Relaxed surfaces of BiScO3 (Pnma)

Miller indices refer to the conventional cell with roughly a = 7.4 Å, b = 3.3 Å, c = 11.7 Å. A slab's termination, or an adsorbate's site, needn't be the most stable one. Unless it was free, the lattice is the bulk crystal's, which may come from another functional.

A (102) slab (12 Bi, 36 O and 12 Sc atoms), relaxed in r2SCAN:
60
Lattice="3.2904 0 0 0 18.9179 0 0 0 26.8389" pbc="T T F"
Bi 0.823 10.406 7.595
O 0.823 16.654 7.564
O 2.468 8.568 7.921
O 2.468 5.892 8.043
O 2.468 11.843 7.973
Sc 0.823 7.082 8.115
O 2.468 0.575 8.257
Bi 0.823 14.634 8.352
Sc 2.468 17.513 8.501
O 0.823 3.189 8.623
Sc 0.823 1.134 9.289
O 2.468 15.452 9.436
Bi 2.468 4.151 9.571
O 0.823 10.4 9.729
O 0.823 18.043 9.903
O 0.823 7.295 10.131
Sc 2.468 11.834 10.119
O 0.823 13.14 10.188
O 2.468 1.99 10.692
Bi 2.468 8.487 10.936
O 0.823 4.21 11.863
Bi 0.823 16.885 11.854
O 2.468 11.966 12.132
Sc 0.823 13.393 12.289
O 2.468 18.206 12.434
Bi 0.823 2.03 12.604
O 2.468 7.026 12.576
O 2.468 14.669 12.603
Sc 2.468 4.962 12.89
O 0.823 9.436 13.012
O 2.468 3.091 13.827
Sc 0.823 7.565 13.949
Bi 2.468 10.497 14.235
O 0.823 16.777 14.236
O 0.823 5.501 14.263
O 0.823 13.239 14.405
Sc 2.468 18.052 14.55
O 0.823 0.561 14.707
O 2.468 8.317 14.976
Bi 2.468 14.561 14.985
Bi 0.823 4.04 15.903
O 0.823 10.538 16.146
Sc 0.823 0.693 16.72
O 2.468 5.232 16.707
O 2.468 18.305 16.651
O 2.468 13.402 16.936
O 2.468 2.127 17.11
Bi 0.823 8.376 17.268
O 0.823 15.993 17.403
Sc 2.468 11.393 17.55
O 2.468 9.338 18.215
Sc 0.823 13.932 18.338
Bi 2.468 16.811 18.487
O 0.823 11.952 18.582
Sc 2.468 5.445 18.724
O 0.823 6.635 18.796
O 0.823 0.684 18.866
O 0.823 3.959 18.918
Bi 2.468 2.121 19.244
O 2.468 14.791 19.275
